Relaxed point defects in HgBa2Se2 (P4/nmm)

Each is one defect in a periodic cell, named by the atoms that it adds and removes. Nearby atoms may have rearranged, and its site needn't be the most stable one. Unless it was free, the lattice is the bulk crystal's, which may come from another functional.

One Se vacancy (Ba24Hg12Se23), relaxed in r2SCAN+rVV10:
59
Lattice="4.6386 -9.2771 0 9.2771 9.2771 0 9.2771 -13.9157 15.7004" pbc="T T T"
Hg 8.132 -3.439 0.023
Hg 10.324 -1.082 0.044
Hg 8.048 1.083 0.04
Hg 3.58 1.28 0.026
Hg 5.817 -5.753 0.052
Hg 5.88 -1.148 0.055
Hg 12.707 1.257 0.063
Hg 5.883 3.502 0.079
Ba 10.444 5.823 2.739
Ba 5.808 -8.108 2.878
Se 3.477 -5.779 2.921
Ba 5.802 -3.451 2.937
Ba 10.422 -3.442 2.919
Se 3.473 -1.13 2.937
Se 12.764 -1.124 2.904
Ba 5.798 1.18 2.928
Ba 10.421 1.182 2.935
Se 8.113 3.525 2.917
Se 8.114 -5.778 2.968
Se 8.112 -1.132 2.995
Se 15.081 -3.456 6.103
Ba 8.118 -10.425 6.172
Se 5.798 -8.094 6.202
Se 10.435 -8.093 6.183
Ba 8.122 -5.776 6.203
Ba 12.765 -5.77 6.163
Se 5.797 -3.463 6.205
Se 10.437 -3.456 6.18
Ba 8.114 -1.135 6.223
Ba 12.762 -1.149 6.153
Se 10.444 1.178 6.183
Ba 12.747 3.507 6.171
Ba 10.436 -17.376 9.424
Ba 15.077 -12.74 9.449
Ba 15.075 -3.462 9.419
Ba 10.446 -12.741 9.493
Se 8.1 -10.401 9.542
Se 12.757 -10.425 9.541
Se 17.418 -10.399 9.521
Ba 10.447 -8.098 9.469
Ba 15.071 -8.098 9.467
Se 12.759 -5.773 9.492
Se 12.736 -15.08 9.564
Se 17.416 -5.796 9.553
Se 19.703 -12.679 12.632
Se 15.054 -17.391 12.675
Se 10.468 -12.833 12.73
Se 15.075 -12.741 12.663
Se 15.114 -8.099 12.675
Ba 12.903 -19.822 12.798
Ba 17.403 -15.073 12.782
Ba 12.876 -14.977 12.833
Ba 17.28 -10.517 12.781
Ba 12.765 -10.398 12.828
Ba 17.273 -5.675 12.827
Hg 19.734 -8.175 13.909
Hg 13.011 -17.338 15.593
Hg 19.572 -10.692 15.592
Hg 17.141 -7.998 15.6
